Relaxed structures: amorphous Hf81Ba14Al5 oxynitride with 15% N

A learned potential made each cell by melting and quenching, and DFT then relaxed it at 0 K.

A cell of the glass, with its volume free (Al2Ba5Hf31N10O55), relaxed in r2SCAN+rVV10:
103
Lattice="11.1885 0 0 0 11.1885 0 0 0 11.1885" pbc="T T T"
N 3.684 6.559 0.159
Hf 3.378 0.743 0.345
Al 6.604 4.503 0.32
O 8.777 1.98 0.392
O 1.612 8.884 0.586
O 10.229 9.485 0.752
Hf 9.163 0.022 0.916
Ba 6.99 8.031 0.912
O 4.933 4.434 1.035
O 9.881 4.426 1.051
O 0.032 6.789 1.132
O 7.35 10.501 1.138
O 4.941 1.819 1.385
O 4.228 10.462 1.518
N 1.931 4.811 1.595
O 2.272 1.677 1.711
N 7.339 4.326 1.998
Hf 0.271 8.591 2.121
Hf 5.956 0.291 2.196
O 4.895 7.885 2.277
Hf 8.983 2.938 2.365
Hf 3.961 6.063 2.41
Hf 11.089 5.191 2.492
O 11.121 2.975 2.602
O 9.526 0.831 2.675
Hf 5.593 3.279 2.699
O 7.096 1.845 2.807
O 8.273 7.267 2.955
O 1.824 9.464 3.069
Hf 1.896 3.005 3.179
Hf 3.886 9.259 3.297
O 3.625 4.124 3.498
O 10.427 9.731 3.506
O 9.371 4.539 3.735
N 5.568 5.501 3.682
O 2.841 7.087 3.712
Hf 7.59 5.571 3.805
N 11.14 7.126 3.761
N 5.252 10.817 3.963
O 0.961 4.599 4.344
Hf 9.391 8.15 4.409
N 5.234 2.538 4.715
O 8.037 9.815 4.677
Hf 9.496 0.176 4.78
O 2.397 1.961 4.767
Hf 1.072 9.76 4.926
O 8.661 2.014 4.991
Hf 1.451 6.399 5.004
O 5.024 8.302 4.995
O 2.981 10.336 5.08
O 0.24 0.344 5.195
Hf 4.82 4.49 5.299
Hf 3.93 0.929 5.367
Hf 6.181 9.867 5.525
O 7.018 4.375 5.591
O 8.368 6.81 5.577
O 10.573 8.912 5.897
Hf 6.91 2.271 5.959
O 3.253 5.68 6.178
O 1.914 8.163 6.162
Ba 9.795 4.165 6.331
O 5.98 0.498 6.539
Hf 4.024 7.729 6.684
O 9.238 0.106 6.843
O 0.593 6.028 7.058
O 3.381 1.058 7.286
O 5.203 3.387 7.253
O 7.112 9.343 7.33
O 4.592 9.527 7.278
Hf 7.741 7.289 7.407
Ba 0.634 1.205 7.575
N 5.722 6.594 7.639
Hf 0.12 8.159 7.714
O 7.617 2.807 7.79
O 2.212 3.362 7.88
Al 8.643 10.101 7.979
Hf 2.235 5.306 8.073
O 8.252 5.481 8.115
O 0.634 10.003 8.23
N 9.275 8.355 8.323
Hf 6.471 4.567 8.422
O 3.145 7.153 8.521
Hf 3.893 2.438 8.557
Hf 5.683 10.453 8.698
O 10.051 2.905 8.988
O 7.621 11.187 9.089
O 4.269 4.684 9.246
Hf 8.442 1.949 9.501
N 0.504 7.765 9.648
O 4.707 0.727 9.689
Hf 4.82 6.951 9.674
O 5.559 8.833 9.865
O 1.52 5.124 9.971
O 6.981 3.416 10.142
Ba 9.825 5.787 10.106
O 10.108 0.22 10.211
Hf 0.415 9.85 10.265
O 3.029 2.558 10.431
O 6.548 5.919 10.393
O 1.772 0.11 10.518
Ba 0.372 2.504 11.139
Hf 1.644 6.996 11.085
Hf 3.17 4.441 11.182

A cell of the glass, with its volume free (Al2Ba5Hf31N10O55), relaxed in r2SCAN+rVV10:
103
Lattice="11.1874 0 0 0 11.1874 0 0 0 11.1874" pbc="T T T"
Hf 3.959 8.681 0.122
O 8.6 10.54 0.106
O 7.556 4.362 0.185
Hf 5.846 5.488 0.393
N 3.694 3.569 0.465
Hf 2.364 5.388 0.457
O 10.593 0.727 0.617
O 5.723 9.365 0.624
Ba 5.179 0.688 0.849
N 4.061 6.712 0.844
O 1.096 6.908 0.801
O 0.101 9.517 0.757
Ba 9.809 5.912 0.874
Hf 1.618 11.161 1.038
O 9.986 3.137 1.087
O 1.337 2.148 1.169
Hf 8.022 2.754 1.249
Al 1.035 8.335 1.727
O 2.513 9.269 1.661
O 8.496 8.601 1.777
Hf 9.696 10.341 1.966
O 6.397 7.008 2.106
O 3.111 0.805 2.208
O 5.416 4.563 2.216
Hf 2.925 2.932 2.329
Hf 10.864 1.927 2.516
O 2.349 4.904 2.496
O 8.936 0.97 2.576
O 6.658 1.861 2.624
O 0.357 11.155 2.791
O 7.986 4.081 2.936
Hf 4.616 6.338 2.916
O 0.112 8.046 3.203
O 10.652 5.363 3.484
Hf 7.192 8.31 3.466
O 1.319 2.423 3.675
Hf 6.134 3.461 3.825
O 2.923 7.035 3.917
O 9.025 9.91 3.898
O 6.483 10.218 3.949
O 4.033 2.915 4.047
Hf 7.644 0.575 4.19
O 10.039 2.749 4.209
Hf 1.048 6.292 4.219
Hf 9.098 4.6 4.524
O 5.017 5.085 4.639
N 5.499 7.624 4.593
Ba 2.568 0.066 4.705
N 8.329 6.924 4.68
Hf 10.063 8.341 4.93
O 6.136 1.698 5.103
Al 3.814 7.476 5.369
Hf 0.586 2.938 5.472
O 1.61 4.741 5.457
N 7.273 4.119 5.564
O 0.169 9.995 5.61
Hf 3.512 4.026 5.732
Hf 6.578 6.16 5.686
N 0.378 7.301 5.885
O 3.182 8.936 5.979
O 8.533 0.945 6.058
O 2.391 2.409 6.189
O 10.2 4.079 6.373
O 8.855 9.155 6.493
O 3.76 6.12 6.568
O 11.035 1.513 6.745
Hf 10.068 10.845 6.831
Hf 6.374 2.541 6.901
Ba 5.741 9.609 7.043
Hf 1.441 8.847 7.134
O 4.673 3.455 7.285
Hf 9.467 2.616 7.564
N 6.422 6.704 7.626
O 2.356 10.701 7.568
O 6.501 0.796 7.893
O 7.686 3.417 8.214
Ba 0.514 5.513 8.244
O 2.214 7.545 8.348
N 10.793 9.476 8.3
Hf 8.973 8.225 8.371
O 9.169 6.231 8.554
Hf 4.153 6.532 8.56
O 9.414 0.654 8.758
Hf 7.321 5.409 8.921
Hf 2.681 0.603 9.126
O 10.311 3.256 9.141
N 7.483 9.498 9.133
O 1.984 2.546 9.347
Hf 7.584 0.341 9.477
O 4.443 1.5 9.502
O 2.82 5.258 9.514
O 4.522 8.264 9.451
N 5.374 5.026 9.621
Hf 3.917 3.455 9.676
O 0.926 0.349 10.119
Hf 10.42 10.283 10.185
O 9.544 8.319 10.342
Hf 0.282 2.557 10.61
O 7.225 6.759 10.582
O 3.147 10.594 10.767
O 7.285 1.648 10.95
O 0.671 4.477 10.96
Hf 7.539 8.673 11.123

A cell of the glass, with its volume free (AlBa6Hf30N9O54), relaxed in r2SCAN+rVV10:
100
Lattice="11.1593 0 0 0 11.1593 0 0 0 11.1593" pbc="T T T"
N 8.401 2.378 0.043
Ba 3.781 7.881 0.329
O 1.472 8.907 0.628
Hf 9.917 3.681 0.75
N 11.079 5.577 0.788
O 8.055 10.961 0.821
Hf 1.657 0.984 0.926
Hf 3.881 4.19 0.917
O 0.119 2.247 1.14
N 6.078 3.455 1.142
O 8.317 4.991 1.132
O 5.62 0.545 1.241
O 3.285 2.217 1.162
Hf 9.329 6.789 1.268
O 3.165 10.751 1.391
Hf 7.178 1.703 1.658
O 4.805 5.872 1.709
Hf 9.79 10.463 1.818
O 5.768 9.19 1.868
O 10.31 8.515 2.058
O 7.562 7.143 2.249
Hf 6.547 5.158 2.341
N 0.499 11.145 2.455
N 2.479 4.378 2.554
Hf 1.541 9.166 2.621
O 8.997 1.099 2.724
Hf 0.683 5.325 2.74
O 1.544 7.142 2.884
Hf 4.603 10.765 2.861
N 10.262 3.716 3.032
Hf 10.873 1.749 3.369
O 9.968 6.309 3.466
Hf 6.824 8.549 3.526
O 8.667 9.806 3.533
O 6.652 1.73 3.627
O 3.325 9.33 3.593
O 5.067 3.975 3.725
O 3.72 1.047 3.881
Hf 3.236 3.009 3.86
O 7.526 4.957 4.201
Hf 9.982 8.167 4.259
O 0.474 9.253 4.328
O 6.182 10.362 4.295
Hf 7.962 0.412 4.491
O 1.308 2.272 4.515
Ba 3.439 6.441 4.523
O 5.78 7.164 4.47
Hf 9.441 4.428 4.785
O 10.078 0.914 5.1
O 8.12 7.979 5.125
Hf 6.236 3.223 5.239
O 0.412 5.096 5.226
O 8.223 2.721 5.39
Ba 2.051 10.846 5.429
O 2.974 3.925 5.628
Hf 7.027 6.369 5.904
O 10.548 7.749 6.121
O 5.277 2.021 6.379
Hf 1.197 3.27 6.356
O 7.943 0.079 6.47
O 5.863 4.831 6.503
O 8.797 5.482 6.521
O 10.308 3.376 6.71
O 2.228 7.288 6.78
Hf 0.513 6.355 6.852
Hf 9.27 1.555 6.991
O 1.771 1.588 7.27
O 6.791 7.419 7.571
Ba 5.559 10.927 7.608
Ba 8.957 8.906 7.772
O 1.412 4.621 7.914
O 2.697 9.875 7.883
Ba 3.968 3.652 8.101
Hf 9.243 4.495 8.314
Al 2.702 8.11 8.267
N 10.346 0.732 8.47
O 8.213 2.619 8.455
O 10.528 6.127 8.53
Hf 1.233 0.104 8.596
O 0.242 9.432 8.694
O 4.204 7.37 8.849
Hf 6.002 6.579 9.21
O 7.64 5.132 9.288
O 7.689 10.566 9.45
O 1.564 7.289 9.571
O 5.393 2.038 9.74
O 10.483 3.912 9.896
Hf 0.862 5.319 9.956
Hf 9.072 0.678 10.079
O 5.23 4.878 10.127
N 4.931 10.169 10.143
N 2.225 0.766 10.17
Hf 6.764 3.458 10.264
Hf 0.104 8.63 10.442
O 2.578 4.619 10.62
O 6.546 7.775 10.618
O 9.465 7.811 10.723
Hf 4.253 0.719 10.836
O 10.471 10.592 11.026
Hf 6.589 9.725 11.079

A cell of the glass, with its volume free (Al2Ba5Hf31N10O55), relaxed in r2SCAN+rVV10:
103
Lattice="11.299 0 0 0 11.299 0 0 0 11.299" pbc="T T T"
Al 4.408 5.402 0.199
Hf 1.74 7.73 0.249
O 1.835 0.225 0.319
O 7.204 1.01 0.264
O 8.373 9.027 0.268
O 7.317 3.461 0.447
Hf 8.923 2.14 0.566
Hf 6.97 10.365 0.631
O 3.096 6.359 0.772
N 4.634 3.76 0.934
O 5.199 9.627 1.032
O 9.883 0.294 1.072
O 5.83 6.19 1.056
Ba 9.467 6.766 1.189
Hf 0.441 10.515 1.341
Hf 3.609 10.955 1.416
O 10.183 3.492 1.456
O 0.686 6.455 1.618
O 2.193 9.315 1.554
O 5.137 1.237 1.94
Hf 6.527 4.515 1.934
O 2.7 1.215 2.528
Hf 3.836 2.899 2.587
O 1.851 3.725 2.607
O 10.723 9.255 2.598
Ba 4.424 7.794 2.691
N 8.226 5.091 2.83
N 7.431 10.695 2.951
Hf 9.48 0.082 3.106
N 8.544 1.927 3.129
O 0.222 0.519 3.191
Hf 1.184 5.619 3.3
Hf 6.526 1.349 3.386
Hf 9.589 3.68 3.355
O 8.548 7.827 3.445
O 3.982 10.294 3.389
N 5.668 3.458 3.542
Hf 1.519 1.922 3.999
N 10.579 5.911 4.079
O 1.426 7.581 4.051
O 3.168 5.799 4.196
Hf 10.697 8.13 4.261
O 0.016 3.212 4.541
Hf 7.671 9.291 4.515
Hf 8.356 6.092 4.64
N 3.279 2.957 4.763
O 9.579 10.163 4.763
O 5.497 0.865 4.998
O 6.326 5.851 4.975
N 5.771 8.667 4.982
Hf 4.603 4.59 5.094
Hf 4.59 10.264 5.224
O 2.388 0.596 5.457
O 8.903 4.288 5.464
Hf 2.423 7.151 5.783
O 0.312 8.998 5.901
N 8.896 7.737 6.014
O 3.047 9.213 6.115
Hf 10.764 4.348 6.201
Hf 4.049 1.786 6.338
O 1.072 5.766 6.279
O 4.175 6.285 6.465
Hf 5.932 7.247 6.513
O 7.657 10.116 6.483
Hf 1.403 10.567 6.542
O 10.946 0.069 6.937
O 4.833 3.616 6.881
Hf 9.692 9.662 6.87
O 4.916 11.207 7.23
O 10.487 2.815 7.337
O 7.278 6.368 7.696
O 10.144 5.567 7.797
Al 9.001 6.957 7.838
O 2.13 7.667 7.822
O 7.911 1.406 7.95
O 2.949 2.002 7.957
O 5.274 8.486 7.959
Hf 6.924 11.037 8.122
O 10.513 8.194 8.176
Ba 7.621 3.841 8.399
Hf 0.695 6.371 8.38
Hf 3.444 9.041 8.449
O 2.212 10.648 8.38
Hf 10.038 1.249 8.504
O 1.874 4.804 8.697
Hf 3.698 3.873 8.78
N 9.143 10.489 8.755
O 5.471 2.757 9.328
O 0.449 1.277 9.551
O 8.754 7.244 9.64
Hf 2.375 1.01 9.766
O 4.596 5.401 9.763
O 6.513 10.259 9.905
O 9.433 2.502 10.046
Hf 9.713 8.996 9.984
Ba 6.263 7.573 10.134
O 0.514 6.663 10.308
O 3.151 8.498 10.266
O 2.923 2.865 10.352
O 4.215 0.542 10.869
Hf 5.456 2.147 11.156
Ba 0.858 4.044 11.179
O 0.068 9.182 11.153

A cell of the glass, with its volume free (Al3Ba5Hf29N9O54), relaxed in r2SCAN+rVV10:
100
Lattice="11.0314 0 0 0 11.0314 0 0 0 11.0314" pbc="T T T"
N 8.943 0.741 0.064
Hf 4.906 8.755 0.227
O 9.96 9.294 0.306
N 2.992 1.798 0.428
O 0.405 3.949 0.581
O 0.395 0.637 0.818
Hf 9.616 4.733 0.752
Ba 2.746 5.661 0.844
O 6.07 1.208 0.921
O 5.108 4.54 0.887
Hf 2.344 10.737 0.944
O 9.464 6.699 0.958
O 6.76 9.349 0.98
Hf 1.271 2.43 1.595
O 8.283 3.231 1.621
O 2.114 8.852 1.579
O 4.7 7.437 1.684
Al 9.833 0.549 1.837
Ba 6.782 6.047 2.135
O 4.415 10.068 2.071
Hf 6.305 10.877 2.508
O 10.57 2.009 2.682
O 8.232 0.613 2.798
O 2.013 0.665 2.773
Ba 0.015 7.743 2.756
Ba 4.512 2.809 2.933
O 9.602 5.006 2.965
Hf 3.427 8.42 3.091
O 1.869 3.521 3.161
O 2.534 6.573 3.218
O 10.343 10.411 3.209
Hf 9.108 3.089 3.531
O 7.181 9.488 3.849
O 5.147 5.119 4.036
O 5.696 0.781 4.193
Hf 1.033 10.883 4.335
N 2.096 9.205 4.534
O 7.648 3.89 4.667
Hf 8.771 10.7 4.71
O 7.457 6.531 4.81
Hf 3.366 5.836 4.882
N 4.439 7.749 4.859
O 8.968 1.632 5.089
O 10.211 7.475 5.083
Hf 1.352 3.469 5.167
O 3.415 3.649 5.29
O 10.322 3.932 5.258
Hf 6.356 8.297 5.282
Hf 9.308 5.733 5.36
O 1.065 1.461 5.569
Hf 6.248 5.034 5.703
O 1.56 5.45 5.689
O 10.483 10.196 5.723
O 3.358 0.272 5.78
Hf 5.271 0.754 6.215
O 8.156 9.058 6.241
Hf 3.359 9.227 6.191
N 5.852 2.938 6.442
Hf 7.885 2.673 6.538
N 5.44 9.701 6.608
O 7.391 0.574 6.729
O 4.523 5.478 6.742
Hf 10.038 8.553 6.875
O 7.944 4.708 7.007
O 9.566 6.48 7.231
O 6.433 7.175 7.184
O 1.966 3.171 7.252
Hf 2.03 1.035 7.405
Hf 3.987 3.485 7.362
O 3.104 7.629 7.572
O 2.155 10.023 7.709
Hf 7.015 9.118 8.04
N 3.972 1.496 8.136
Ba 0.963 5.285 8.265
Al 8.123 0.588 8.363
O 0.266 8.128 8.39
Hf 4.765 6.753 8.47
O 8.31 2.289 8.557
N 9.272 10.249 8.613
O 0.576 1.336 8.721
Hf 8.185 5.832 8.797
O 3.903 4.729 9.118
Hf 2.098 8.522 9.223
N 8.342 7.882 9.342
O 6.788 10.86 9.332
O 6.231 5.685 9.435
O 5.711 8.418 9.395
O 9.972 5.58 9.743
Hf 10.723 0.111 9.903
O 5.835 2.762 9.859
O 3.66 7.459 10.142
Hf 4.48 1.24 10.197
Al 5.331 4.393 10.225
Hf 10.242 7.571 10.284
O 1.336 10.032 10.266
O 1.157 7.089 10.431
O 8.067 4.303 10.46
O 3.875 10.327 10.515
Hf 8.166 9.832 10.67
Hf 7.58 2.333 10.927

A cell of the glass, with its volume free (Al2Ba5Hf31N10O55), relaxed in r2SCAN+rVV10:
103
Lattice="11.2208 0 0 0 11.2208 0 0 0 11.2208" pbc="T T T"
O 9.209 9.792 0.017
O 10.824 0.49 0.203
O 5.992 9.941 0.158
O 11.086 3.53 0.301
Ba 2.818 8.22 0.61
N 2.905 5.402 0.663
O 6.5 4.851 0.846
Hf 0.974 5.007 1.245
O 8.113 0.49 1.472
O 2.031 1.307 1.481
Hf 4.74 5.156 1.698
Ba 4.923 0.72 1.798
Ba 8.58 3.116 1.792
O 11.055 6.51 1.815
Hf 10.051 10.831 1.809
Ba 6.693 8.099 1.879
O 4.362 3.199 2.236
O 0.492 9.573 2.202
O 4.322 7.053 2.468
O 1.157 3.848 2.79
N 10.428 1.334 2.971
O 9.093 9.216 3.021
Hf 1.176 1.896 3.192
O 8.249 6.553 3.241
Hf 10.084 7.306 3.314
O 6.26 10.199 3.339
N 5.467 5.127 3.721
Hf 1.524 9.441 3.858
O 2.099 7.394 3.954
O 3.319 10.494 3.962
Hf 4.512 3.231 4.223
Hf 7.965 10.257 4.349
N 0.814 0.073 4.484
O 8.227 0.989 4.483
N 5.519 1.406 4.513
Hf 4.013 6.675 4.484
O 2.729 2.101 4.735
Hf 7.181 5.683 4.7
O 10.523 5.811 4.66
O 11.088 8.403 4.793
N 8.144 3.976 4.921
O 5.044 8.356 4.932
O 3.124 4.738 4.976
Hf 5.084 10.586 4.998
Hf 10.256 1.076 5.12
O 0.236 2.772 5.305
Hf 7.131 2.264 5.69
Hf 0.98 6.681 5.681
O 9.47 10.469 5.842
Hf 2.239 0.327 5.892
Hf 9.968 4.154 5.971
O 5.61 6.214 6.106
O 7.858 7.242 6.131
O 1.87 9.427 6.064
N 6.858 9.869 6.07
O 5.412 3.42 6.156
Hf 2.068 3.583 6.21
Al 6.182 8.058 6.317
O 2.899 7.026 6.425
O 9.192 2.267 6.608
O 0.693 4.899 6.628
Hf 11.069 9.414 6.726
O 3.927 10.677 6.77
O 0.244 0.348 6.971
N 11.083 7.366 7.238
O 2.262 1.837 7.331
O 6.93 1.287 7.489
Hf 5.056 4.861 7.468
Hf 8.122 10.687 7.586
O 9.389 5.03 7.673
O 5.117 8.161 7.745
Hf 3.093 8.653 7.714
O 3.16 4.309 7.779
Hf 9.011 7.168 7.903
Al 0.735 1.503 8.183
N 9.565 9.294 8.287
O 6.651 4.007 8.409
O 1.124 9.331 8.439
O 11.112 2.879 8.776
Ba 4.377 0.908 8.918
O 7.266 7.022 9.019
O 6.917 10.063 9.024
Hf 7.835 2.425 9.069
O 2.579 7.062 9.13
O 8.935 0.63 9.28
Hf 0.567 7.389 9.261
O 4.833 5.177 9.523
O 3.868 9.466 9.544
O 1.149 0.525 9.558
Hf 10.261 4.526 9.588
O 9.91 6.581 9.647
Hf 5.691 8.59 9.678
Hf 2.842 4.931 9.859
Hf 10.775 10.243 9.896
Hf 6.773 5.37 10.143
O 2.579 2.934 10.214
O 0.854 5.455 10.159
N 8.475 3.966 10.298
O 6.619 1.57 10.375
O 0.426 8.687 10.756
Hf 7.636 11.006 10.868
O 5.61 7.127 11.028
Hf 1.059 1.922 11.079
